Relaxed structures from a DFT study of these cases:
- Ni on Al's site in Ru2Al3 (I4/mmm)
- Ni on Ru's site in Ru2Al3 (I4/mmm)

They can include metastable forms and reference structures, such as a clean host or a free molecule. Learned potentials proposed many of the starting structures, and made any amorphous part.

A periodic cell (Al146NiRu98), relaxed in r2SCAN:
245
Lattice="0 0 -14.2891 -10.7692 -10.7692 7.1445 -10.7692 10.7692 7.1445" pbc="T T T"
Ru -1.528 -1.528 -12.801
Ru -1.528 1.528 -12.801
Al 0 0 -11.555
Al -3.073 -3.073 -11.519
Al -3.07 0 -11.523
Al -3.073 3.073 -11.519
Al -4.615 -4.615 -9.916
Al -4.614 -1.539 -9.916
Al -1.535 -1.535 -9.918
Al -4.614 1.539 -9.916
Al -1.535 1.535 -9.918
Al -4.615 4.615 -9.916
Ru -6.154 -6.154 -8.656
Ru -6.154 -3.077 -8.656
Ru -3.076 -3.076 -8.658
Ru -6.153 0 -8.656
Ru -3.074 0 -8.66
Ru 0 0 -8.652
Ru -6.154 3.077 -8.656
Ru -3.076 3.076 -8.658
Ru -6.154 6.154 -8.656
Al -7.693 -7.693 -7.145
Al -7.694 -4.615 -7.145
Al -4.614 -4.614 -7.145
Al -7.692 -1.539 -7.145
Al -4.612 -1.538 -7.145
Al -1.54 -1.54 -7.145
Al -7.692 1.539 -7.145
Al -4.612 1.538 -7.145
Al -1.54 1.54 -7.145
Al -7.694 4.615 -7.145
Al -4.614 4.614 -7.145
Al -7.693 7.693 -7.145
Ru -9.242 -9.242 -5.656
Ru -9.242 9.242 -5.656
Ru -12.309 -6.155 -5.63
Ru -9.23 -6.155 -5.63
Ru -6.154 -6.154 -5.633
Ru -12.308 -3.08 -5.632
Ru -9.231 -3.08 -5.632
Ru -6.154 -3.077 -5.633
Ru -3.076 -3.076 -5.631
Ru -12.308 0 -5.634
Ru -9.231 0 -5.634
Ru -6.153 0 -5.633
Ru -3.074 0 -5.629
Ru 0 0 -5.637
Ru -12.308 3.08 -5.632
Ru -9.231 3.08 -5.632
Ru -6.154 3.077 -5.633
Ru -3.076 3.076 -5.631
Ru -12.309 6.155 -5.63
Ru -9.23 6.155 -5.63
Ru -6.154 6.154 -5.633
Al -10.769 -7.699 -4.379
Al -7.697 -7.697 -4.375
Al -13.847 -4.616 -4.373
Al -10.769 -4.615 -4.373
Al -7.692 -4.616 -4.373
Al -4.615 -4.615 -4.373
Al -13.846 -1.538 -4.374
Al -10.769 -1.539 -4.374
Al -7.692 -1.538 -4.374
Al -4.614 -1.539 -4.373
Al -1.535 -1.535 -4.371
Al -13.846 1.538 -4.374
Al -10.769 1.539 -4.374
Al -7.692 1.538 -4.374
Al -4.614 1.539 -4.373
Al -1.535 1.535 -4.371
Al -13.847 4.616 -4.373
Al -10.769 4.615 -4.373
Al -7.692 4.616 -4.373
Al -4.615 4.615 -4.373
Al -10.769 7.699 -4.379
Al -7.697 7.697 -4.375
Al -9.234 -9.234 -2.774
Al -12.308 -6.155 -2.771
Al -9.231 -6.155 -2.771
Al -6.154 -6.154 -2.772
Al -15.385 -3.078 -2.771
Al -12.307 -3.077 -2.77
Al -9.231 -3.077 -2.77
Al -6.154 -3.078 -2.771
Al -3.073 -3.073 -2.77
Al -15.384 0 -2.772
Al -12.308 0 -2.77
Al -9.231 0 -2.77
Al -6.154 0 -2.772
Al -3.07 0 -2.766
Al -15.385 3.078 -2.771
Al -12.307 3.077 -2.77
Al -9.231 3.077 -2.77
Al -6.154 3.078 -2.771
Al -3.073 3.073 -2.77
Al -12.308 6.155 -2.771
Al -9.231 6.155 -2.771
Al -6.154 6.154 -2.772
Al -9.234 9.234 -2.774
Al 0 0 -2.734
Ru -10.769 -7.695 -1.515
Ru -7.693 -7.693 -1.514
Ru -13.846 -4.616 -1.512
Ru -10.769 -4.617 -1.511
Ru -7.692 -4.616 -1.512
Ru -4.615 -4.615 -1.512
Ru -16.924 -1.539 -1.515
Ru -13.849 -1.539 -1.512
Ru -10.769 -1.538 -1.51
Ru -7.689 -1.539 -1.512
Ru -4.614 -1.539 -1.515
Ru -1.528 -1.528 -1.488
Ru -16.924 1.539 -1.515
Ru -13.849 1.539 -1.512
Ru -10.769 1.538 -1.51
Ru -7.689 1.539 -1.512
Ru -4.614 1.539 -1.515
Ru -1.528 1.528 -1.488
Ru -13.846 4.616 -1.512
Ru -10.769 4.617 -1.511
Ru -7.692 4.616 -1.512
Ru -4.615 4.615 -1.512
Ru -10.769 7.695 -1.515
Ru -7.693 7.693 -1.514
Al -9.229 -9.229 0
Al -12.307 -6.157 0
Al -9.231 -6.157 0
Al -6.155 -6.155 0
Al -15.385 -3.076 0
Al -12.308 -3.077 0
Al -9.23 -3.077 0
Al -6.154 -3.076 0
Al -3.076 -3.076 0
Al -18.464 0 0
Al -15.387 0 0
Al -12.31 0 0
Al -9.229 0 0
Al -6.151 0 0
Al -3.074 0 0
Ni 0 0 0
Al -15.385 3.076 0
Al -12.308 3.077 0
Al -9.23 3.077 0
Al -6.154 3.076 0
Al -3.076 3.076 0
Al -12.307 6.157 0
Al -9.231 6.157 0
Al -6.155 6.155 0
Al -9.229 9.229 0
Ru -10.769 -7.695 1.515
Ru -7.693 -7.693 1.514
Ru -13.846 -4.616 1.512
Ru -10.769 -4.617 1.511
Ru -7.692 -4.616 1.512
Ru -4.615 -4.615 1.512
Ru -16.924 -1.539 1.515
Ru -13.849 -1.539 1.512
Ru -10.769 -1.538 1.51
Ru -7.689 -1.539 1.512
Ru -4.614 -1.539 1.515
Ru -16.924 1.539 1.515
Ru -13.849 1.539 1.512
Ru -10.769 1.538 1.51
Ru -7.689 1.539 1.512
Ru -4.614 1.539 1.515
Ru -13.846 4.616 1.512
Ru -10.769 4.617 1.511
Ru -7.692 4.616 1.512
Ru -4.615 4.615 1.512
Ru -10.769 7.695 1.515
Ru -7.693 7.693 1.514
Al -9.234 -9.234 2.774
Al -12.308 -6.155 2.771
Al -9.231 -6.155 2.771
Al -6.154 -6.154 2.772
Al -15.385 -3.078 2.771
Al -12.307 -3.077 2.77
Al -9.231 -3.077 2.77
Al -6.154 -3.078 2.771
Al -18.468 0 2.766
Al -15.384 0 2.772
Al -12.308 0 2.77
Al -9.231 0 2.77
Al -6.154 0 2.772
Al -15.385 3.078 2.771
Al -12.307 3.077 2.77
Al -9.231 3.077 2.77
Al -6.154 3.078 2.771
Al -12.308 6.155 2.771
Al -9.231 6.155 2.771
Al -6.154 6.154 2.772
Al -9.234 9.234 2.774
Al -10.769 -7.699 4.379
Al -7.697 -7.697 4.375
Al -13.847 -4.616 4.373
Al -10.769 -4.615 4.373
Al -7.692 -4.616 4.373
Al -16.924 -1.539 4.373
Al -13.846 -1.538 4.374
Al -10.769 -1.539 4.374
Al -7.692 -1.538 4.374
Al -16.924 1.539 4.373
Al -13.846 1.538 4.374
Al -10.769 1.539 4.374
Al -7.692 1.538 4.374
Al -13.847 4.616 4.373
Al -10.769 4.615 4.373
Al -7.692 4.616 4.373
Al -10.769 7.699 4.379
Al -7.697 7.697 4.375
Ru -12.309 -6.155 5.63
Ru -9.23 -6.155 5.63
Ru -15.385 -3.077 5.633
Ru -12.308 -3.08 5.632
Ru -9.231 -3.08 5.632
Ru -18.464 0 5.629
Ru -15.386 0 5.633
Ru -12.308 0 5.634
Ru -9.231 0 5.634
Ru -15.385 3.077 5.633
Ru -12.308 3.08 5.632
Ru -9.231 3.08 5.632
Ru -12.309 6.155 5.63
Ru -9.23 6.155 5.63
Ru -9.242 -9.242 5.656
Ru -9.242 9.242 5.656
Al -10.769 -7.695 7.145
Al -13.845 -4.615 7.145
Al -10.769 -4.618 7.145
Al -16.926 -1.538 7.145
Al -13.847 -1.539 7.145
Al -10.769 -1.541 7.145
Al -16.926 1.538 7.145
Al -13.847 1.539 7.145
Al -10.769 1.541 7.145
Al -13.845 4.615 7.145
Al -10.769 4.618 7.145
Al -10.769 7.695 7.145
Ru -15.385 -3.077 8.656
Ru -18.464 0 8.66
Ru -15.386 0 8.656
Ru -15.385 3.077 8.656
Al -16.924 -1.539 9.916
Al -16.924 1.539 9.916
Al -18.468 0 11.523

A periodic cell (Al146NiRu98, net moment 1.2 μB), relaxed in r2SCAN:
245
Lattice="0 0 -14.2891 -10.7692 -10.7692 7.1445 -10.7692 10.7692 7.1445" pbc="T T T"
Al 0 0 -14.285
Ru -1.544 -1.533 -12.78
Al -3.076 -3.077 -11.518
Al -3.081 0.004 -11.52
Al 0 -0.001 -11.518
Al -3.08 3.079 -11.519
Al -4.618 -4.616 -9.917
Al -4.618 -1.538 -9.917
Al -1.542 -1.534 -9.93
Al -4.62 1.543 -9.915
Al -1.539 1.541 -9.917
Al -4.618 4.617 -9.915
Ru -6.154 -6.155 -8.655
Ru -6.154 -3.077 -8.654
Ru -3.079 -3.077 -8.664
Ru -6.154 0.002 -8.655
Ru -3.08 0.003 -8.659
Ru 0 0.002 -8.664
Ru -6.158 3.081 -8.658
Ru -3.079 3.077 -8.655
Ru -6.156 6.155 -8.656
Al -1.551 -1.526 -7.161
Al -7.691 -7.692 -7.145
Al -7.691 -4.616 -7.144
Al -7.691 -1.538 -7.144
Al -4.609 -1.537 -7.142
Al -7.691 1.538 -7.145
Al -4.608 1.531 -7.14
Al -1.54 1.532 -7.142
Al -10.769 4.615 -7.14
Al -7.697 4.62 -7.149
Al -4.615 4.614 -7.145
Al -7.692 7.692 -7.14
Ru -12.308 -9.227 -5.632
Ru -9.23 -9.227 -5.632
Ru -12.309 -6.153 -5.632
Ru -9.229 -6.153 -5.632
Ru -6.15 -6.151 -5.631
Ru -12.309 -3.077 -5.631
Ru -9.23 -3.077 -5.631
Ru -6.151 -3.077 -5.632
Ru -12.309 -0.001 -5.632
Ru -9.229 -0.001 -5.632
Ru -6.15 -0.003 -5.631
Ru -3.061 -0.015 -5.613
Ru -12.308 3.073 -5.632
Ru -9.23 3.073 -5.632
Ru -6.15 3.074 -5.634
Ru -3.074 3.073 -5.631
Ru -12.314 6.148 -5.635
Ru -9.225 6.148 -5.635
Al -10.769 -7.69 -4.374
Al -7.689 -7.69 -4.374
Al -13.848 -4.615 -4.373
Al -10.769 -4.616 -4.373
Al -7.691 -4.615 -4.373
Al -4.61 -4.61 -4.37
Al -13.848 -1.539 -4.373
Al -10.769 -1.538 -4.373
Al -7.691 -1.539 -4.373
Al -4.61 -1.544 -4.37
Al -13.849 1.536 -4.374
Al -10.769 1.536 -4.374
Al -7.689 1.536 -4.374
Al -4.608 1.531 -4.371
Al -1.533 1.533 -4.37
Al -13.851 4.611 -4.375
Al -10.769 4.616 -4.374
Al -7.688 4.611 -4.375
Al -4.613 4.612 -4.374
Al -10.769 7.692 -4.372
Al -7.693 7.692 -4.374
Al -9.23 -9.229 -2.772
Al -12.308 -6.155 -2.77
Al -9.23 -6.155 -2.77
Al -6.152 -6.152 -2.77
Al -15.386 -3.077 -2.769
Al -12.308 -3.077 -2.77
Al -9.23 -3.077 -2.77
Al -6.152 -3.077 -2.769
Al -15.387 -0.001 -2.77
Al -12.308 0.001 -2.77
Al -9.23 0.001 -2.77
Al -6.152 -0.001 -2.77
Al -3.058 -0.019 -2.774
Al -15.389 3.072 -2.771
Al -12.308 3.075 -2.772
Al -9.23 3.075 -2.772
Al -6.149 3.072 -2.771
Al -3.076 3.075 -2.77
Al -12.312 6.15 -2.785
Al -9.227 6.15 -2.785
Al -6.152 6.153 -2.772
Ru -10.769 7.692 -1.554
Ru -10.769 -7.692 -1.509
Ru -7.691 -7.692 -1.511
Ru -13.847 -4.615 -1.512
Ru -10.769 -4.616 -1.512
Ru -7.691 -4.615 -1.512
Ru -4.613 -4.614 -1.511
Ru -16.925 -1.54 -1.511
Ru -13.847 -1.539 -1.512
Ru -10.769 -1.538 -1.512
Ru -7.691 -1.539 -1.512
Ru -4.613 -1.54 -1.511
Ru -16.927 1.534 -1.514
Ru -13.848 1.538 -1.511
Ru -10.769 1.539 -1.509
Ru -7.691 1.538 -1.511
Ru -4.611 1.534 -1.514
Ru -1.537 1.536 -1.511
Ru -13.849 4.612 -1.514
Ru -10.769 4.613 -1.519
Ru -7.689 4.612 -1.514
Ru -4.615 4.614 -1.511
Ru -7.69 7.692 -1.519
Al -12.308 -6.155 0.001
Al -9.23 -6.155 0.001
Al -6.154 -6.155 0
Al -15.384 -3.077 0
Al -12.307 -3.077 0
Al -9.231 -3.077 0
Al -6.155 -3.077 0
Al -3.077 -3.077 0.004
Al -18.466 -0.005 -0.004
Al -15.384 0.001 0
Al -12.308 0.001 0.001
Al -9.23 0.001 0.001
Al -6.154 0.001 0
Al -3.072 -0.005 -0.004
Al -15.377 3.084 0.005
Al -12.309 3.084 0.002
Al -9.229 3.084 0.002
Al -6.161 3.084 0.005
Al -3.078 3.077 0
Al -12.32 6.141 -0.017
Al -9.218 6.141 -0.017
Al -15.378 6.153 0.002
Al -6.16 6.153 0.002
Ru -10.769 7.692 1.365
Ru -10.769 -7.695 1.513
Ru -7.695 -7.696 1.513
Ru -16.92 -4.616 1.513
Ru -13.845 -4.617 1.512
Ru -10.769 -4.616 1.513
Ru -7.693 -4.617 1.512
Ru -4.619 -4.616 1.513
Ru -19.994 -1.533 1.509
Ru -16.92 -1.538 1.513
Ru -13.845 -1.537 1.512
Ru -10.769 -1.538 1.513
Ru -7.693 -1.537 1.512
Ru -4.619 -1.538 1.513
Ru -16.92 1.542 1.51
Ru -13.844 1.543 1.513
Ru -10.769 1.542 1.513
Ru -7.695 1.543 1.513
Ru -4.619 1.542 1.51
Ru -13.831 4.631 1.531
Ru -10.769 4.624 1.509
Ru -7.708 4.631 1.531
Ru -4.62 4.618 1.513
Ru -13.837 7.692 1.509
Ru -7.701 7.692 1.509
Ru -10.769 10.76 1.509
Al -9.236 -9.236 2.774
Al -12.307 -6.155 2.771
Al -9.231 -6.155 2.771
Al -6.156 -6.157 2.77
Al -15.382 -3.077 2.771
Al -12.308 -3.077 2.771
Al -9.23 -3.077 2.771
Al -6.156 -3.077 2.771
Al -18.457 0.004 2.769
Al -15.383 0.003 2.77
Al -12.307 0.002 2.771
Al -9.231 0.002 2.771
Al -6.156 0.003 2.77
Al -15.377 3.084 2.773
Al -12.302 3.082 2.774
Al -9.236 3.082 2.774
Al -6.161 3.084 2.773
Al -12.241 6.221 2.782
Al -9.298 6.221 2.782
Al -6.159 6.159 2.774
Al -12.241 9.164 2.782
Al -9.298 9.164 2.782
Ni -10.769 7.692 4.236
Al -10.769 -7.694 4.376
Al -7.694 -7.694 4.374
Al -13.847 -4.616 4.375
Al -10.769 -4.616 4.374
Al -7.691 -4.616 4.375
Al -19.996 -1.534 4.359
Al -16.921 -1.538 4.373
Al -13.847 -1.538 4.375
Al -10.769 -1.538 4.374
Al -7.691 -1.538 4.375
Al -16.918 1.543 4.374
Al -13.845 1.541 4.374
Al -10.769 1.54 4.376
Al -7.694 1.541 4.374
Al -13.827 4.634 4.37
Al -10.769 4.632 4.383
Al -7.711 4.634 4.37
Al -13.829 7.692 4.383
Al -7.709 7.692 4.383
Al -10.769 10.752 4.383
Ru -9.232 -9.233 5.633
Ru -12.308 -6.155 5.633
Ru -9.231 -6.155 5.633
Ru -15.385 -3.077 5.635
Ru -12.308 -3.077 5.633
Ru -9.23 -3.077 5.633
Ru -18.458 0.003 5.631
Ru -15.385 0.002 5.634
Ru -12.308 0.001 5.633
Ru -9.231 0.001 5.633
Ru -15.38 3.081 5.631
Ru -12.306 3.079 5.633
Ru -9.232 3.079 5.633
Ru -12.293 6.168 5.647
Ru -9.245 6.168 5.647
Ru -12.293 9.216 5.647
Ru -9.245 9.216 5.647
Al -10.769 -7.691 7.145
Al -13.847 -4.616 7.145
Al -10.769 -4.615 7.145
Al -19.988 -1.526 7.128
Al -16.93 -1.537 7.147
Al -13.847 -1.538 7.145
Al -10.769 -1.539 7.145
Al -19.999 1.532 7.147
Al -16.93 1.531 7.149
Al -13.847 1.538 7.144
Al -10.769 1.538 7.145
Al -13.841 4.62 7.14
Al -10.769 7.692 7.136
Ru -15.388 -3.077 8.657
Ru -18.477 -0.015 8.676
Ru -15.389 -0.003 8.658
Ru -15.388 3.074 8.655
Al -16.928 -1.544 9.919
Al -16.931 1.531 9.918
Al -18.48 -0.019 11.515

A periodic cell (Al147NiRu97), relaxed in r2SCAN:
245
Lattice="0 0 -14.2891 -10.7692 -10.7692 7.1445 -10.7692 10.7692 7.1445" pbc="T T T"
Ru -1.539 -1.538 -12.769
Ru -1.539 1.54 -12.775
Al -3.079 -3.077 -11.514
Al -3.08 0.003 -11.514
Al -3.079 3.08 -11.519
Al -4.618 -4.615 -9.917
Al -4.618 -1.539 -9.917
Al -4.62 1.543 -9.919
Al -4.618 4.617 -9.916
Ru -6.154 -6.156 -8.658
Ru -6.152 -3.077 -8.654
Ru -6.154 0.002 -8.658
Ru -3.081 0.004 -8.664
Ru -6.155 3.078 -8.655
Ru -3.079 3.077 -8.658
Ru -6.157 6.155 -8.656
Al -1.558 -1.519 -7.164
Al -10.769 -10.766 -7.136
Al -7.692 -7.692 -7.144
Al -7.69 -4.616 -7.146
Al -7.69 -1.538 -7.146
Al -4.613 -1.533 -7.149
Al -7.692 1.538 -7.144
Al -4.613 1.536 -7.145
Al -1.544 1.536 -7.149
Al -10.769 4.612 -7.136
Al -7.69 4.613 -7.139
Al -4.615 4.615 -7.144
Al -10.769 7.692 -7.12
Ru -9.23 -9.229 -5.631
Ru -12.309 -6.152 -5.633
Ru -9.229 -6.152 -5.633
Ru -6.148 -6.15 -5.633
Ru -12.312 -3.077 -5.633
Ru -9.226 -3.077 -5.633
Ru -6.137 -3.077 -5.634
Ru -12.309 -0.002 -5.633
Ru -9.229 -0.002 -5.633
Ru -6.148 -0.004 -5.633
Ru -3.066 -0.011 -5.631
Ru -12.308 3.076 -5.631
Ru -9.23 3.076 -5.631
Ru -6.151 3.074 -5.633
Ru -3.073 3.071 -5.633
Ru -12.308 6.153 -5.624
Ru -9.23 6.153 -5.624
Ru -6.152 6.153 -5.631
Ru -9.23 9.231 -5.624
Al -10.769 -10.767 -4.37
Al -10.769 -7.69 -4.374
Al -7.69 -7.69 -4.374
Al -13.85 -4.614 -4.374
Al -10.769 -4.615 -4.374
Al -7.688 -4.614 -4.374
Al -13.85 -1.54 -4.374
Al -10.769 -1.539 -4.374
Al -7.688 -1.54 -4.374
Al -4.606 -1.541 -4.373
Al -13.848 1.536 -4.374
Al -10.769 1.536 -4.374
Al -7.69 1.536 -4.374
Al -4.612 1.535 -4.376
Al -1.535 1.529 -4.373
Al -13.849 4.612 -4.369
Al -10.769 4.613 -4.37
Al -7.689 4.612 -4.369
Al -4.613 4.613 -4.374
Al -10.769 7.692 -4.376
Al -12.307 -9.228 -2.773
Al -9.231 -9.228 -2.773
Al -12.308 -6.153 -2.771
Al -9.23 -6.153 -2.771
Al -6.151 -6.153 -2.771
Al -15.388 -3.077 -2.771
Al -12.309 -3.077 -2.771
Al -9.23 -3.077 -2.771
Al -6.151 -3.077 -2.771
Al -15.387 -0.001 -2.771
Al -12.308 0 -2.771
Al -9.23 0 -2.771
Al -6.151 -0.001 -2.771
Al -3.077 0 -2.767
Al -15.39 3.072 -2.774
Al -12.307 3.074 -2.773
Al -9.231 3.074 -2.773
Al -6.149 3.072 -2.774
Al -3.076 3.074 -2.771
Al -12.304 6.157 -2.768
Al -9.234 6.157 -2.768
Al -12.304 9.227 -2.768
Al -9.234 9.227 -2.768
Ru -10.769 -7.694 -1.51
Ru -7.69 -7.692 -1.513
Ru -13.848 -4.615 -1.513
Ru -10.769 -4.616 -1.512
Ru -7.69 -4.615 -1.513
Ru -16.927 -1.54 -1.512
Ru -13.848 -1.539 -1.513
Ru -10.769 -1.538 -1.512
Ru -7.69 -1.539 -1.513
Ru -4.612 -1.54 -1.512
Ru -1.539 -1.538 -1.5
Ru -16.924 1.538 -1.511
Ru -13.848 1.538 -1.513
Ru -10.769 1.54 -1.51
Ru -7.69 1.538 -1.513
Ru -4.614 1.538 -1.511
Ru -1.537 1.535 -1.512
Ru -13.85 4.612 -1.519
Ru -10.769 4.618 -1.504
Ru -7.688 4.612 -1.519
Ru -4.615 4.613 -1.513
Ru -13.844 7.692 -1.504
Ru -7.695 7.692 -1.504
Ru -10.769 10.767 -1.504
Ru -10.769 7.692 -1.448
Al -12.308 -6.156 -0.001
Al -9.23 -6.156 -0.001
Al -6.154 -6.154 0
Al -18.458 -3.077 0.009
Al -15.385 -3.077 0.001
Al -12.307 -3.077 -0.001
Al -9.231 -3.077 -0.001
Al -6.154 -3.077 0.001
Al -3.08 -3.077 0.009
Al -18.459 0.002 0.006
Al -15.384 0.001 0
Al -12.308 0.002 -0.001
Al -9.23 0.002 -0.001
Al -6.154 0.001 0
Al -3.079 0.002 0.006
Al -15.382 3.079 0
Al -12.313 3.08 -0.004
Al -9.225 3.08 -0.004
Al -6.156 3.079 0
Al -3.077 3.077 0
Al -15.382 6.148 -0.004
Al -12.327 6.135 -0.019
Al -9.212 6.135 -0.019
Al -6.157 6.148 -0.004
Ru -10.769 -7.709 1.51
Ru -7.696 -7.698 1.512
Ru -13.845 -4.617 1.511
Ru -10.769 -4.62 1.512
Ru -7.694 -4.617 1.511
Ru -4.617 -4.616 1.514
Ru -16.922 -1.538 1.514
Ru -13.845 -1.537 1.511
Ru -10.769 -1.534 1.512
Ru -7.694 -1.537 1.511
Ru -4.617 -1.538 1.514
Ru -16.92 1.542 1.512
Ru -13.842 1.544 1.512
Ru -7.696 1.544 1.512
Ru -4.618 1.542 1.512
Ru -10.769 1.555 1.51
Ru -13.835 4.626 1.513
Ru -7.703 4.626 1.513
Ru -4.621 4.619 1.512
Ru -10.769 4.663 1.509
Ru -13.799 7.692 1.509
Ni -10.769 7.692 1.481
Ru -7.739 7.692 1.509
Ru -10.769 10.722 1.509
Al -12.307 -6.158 2.77
Al -9.232 -6.158 2.77
Al -6.157 -6.156 2.77
Al -18.459 -3.077 2.775
Al -15.382 -3.077 2.77
Al -12.307 -3.077 2.77
Al -9.232 -3.077 2.77
Al -6.157 -3.077 2.77
Al -18.458 0.003 2.775
Al -15.382 0.002 2.77
Al -12.307 0.004 2.77
Al -9.232 0.004 2.77
Al -6.157 0.002 2.77
Al -15.381 3.081 2.769
Al -12.305 3.086 2.772
Al -9.234 3.086 2.772
Al -6.157 3.081 2.769
Al -15.375 6.157 2.772
Al -12.298 6.164 2.782
Al -9.241 6.164 2.782
Al -6.163 6.157 2.772
Al -12.298 9.221 2.782
Al -9.241 9.221 2.782
Al -10.769 -7.696 4.374
Al -7.693 -7.695 4.374
Al -16.92 -4.615 4.372
Al -13.846 -4.616 4.374
Al -10.769 -4.616 4.374
Al -7.693 -4.616 4.374
Al -16.92 -1.539 4.372
Al -13.846 -1.538 4.374
Al -10.769 -1.537 4.374
Al -7.693 -1.538 4.374
Al -16.918 1.543 4.371
Al -13.845 1.541 4.374
Al -10.769 1.542 4.374
Al -7.693 1.541 4.374
Al -13.846 4.615 4.378
Al -10.769 4.622 4.383
Al -7.692 4.615 4.378
Al -13.84 7.692 4.383
Al -7.699 7.692 4.383
Al -10.769 10.763 4.383
Al -10.769 7.692 4.451
Ru -12.307 -6.156 5.632
Ru -9.231 -6.156 5.632
Ru -15.386 -3.077 5.635
Ru -12.308 -3.077 5.633
Ru -9.23 -3.077 5.633
Ru -18.458 0.004 5.625
Ru -15.384 0.002 5.631
Ru -12.307 0.002 5.632
Ru -9.231 0.002 5.632
Ru -15.384 3.078 5.634
Ru -12.306 3.08 5.633
Ru -9.232 3.08 5.633
Ru -15.381 6.155 5.633
Ru -12.308 6.154 5.645
Ru -9.231 6.154 5.645
Ru -9.231 9.231 5.645
Al -10.769 -7.692 7.145
Al -13.848 -4.616 7.143
Al -10.769 -4.615 7.144
Al -19.981 -1.519 7.125
Al -16.926 -1.533 7.14
Al -13.848 -1.538 7.143
Al -10.769 -1.539 7.144
Al -19.994 1.536 7.14
Al -16.925 1.536 7.144
Al -13.847 1.538 7.145
Al -10.769 1.539 7.145
Al -13.848 4.613 7.15
Ru -15.401 -3.077 8.655
Ru -18.472 -0.011 8.658
Ru -15.39 -0.004 8.656
Ru -15.388 3.074 8.657
Al -16.932 -1.541 9.916
Al -20.003 1.529 9.916
Al -16.927 1.535 9.914
Al -18.461 0 11.522
Ru -20.001 1.535 12.777
